Relaxed crystal structures

Sr3Bi2Se6 (R-3m), relaxed in r2SCAN:
{"group": "R-3m", "cell": {"a": 4.318, "c": 62.477}, "sites": [["Sr", "3a", 0, 0, 0], ["Sr", "6c", 0, 0, 0.2742], ["Bi", "6c", 0, 0, 0.4526], ["Se", "6c", 0, 0, 0.0886], ["Se", "6c", 0, 0, 0.1908], ["Se", "6c", 0, 0, 0.3629]]}

Sr3Bi2Se6 (Cmcm), relaxed in r2SCAN:
{"group": "Cmcm", "cell": {"a": 4.273, "b": 14.339, "c": 21.656}, "sites": [["Sr", "4c", 0, 0.3439, 0.25], ["Sr", "8f", 0, 0.8623, 0.0422], ["Bi", "8f", 0, 0.5914, 0.1361], ["Se", "8f", 0, 0.2245, 0.0926], ["Se", "4b", 0, 0.5, 0], ["Se", "4c", 0, 0.6865, 0.25], ["Se", "8f", 0, 0.96, 0.1659]]}
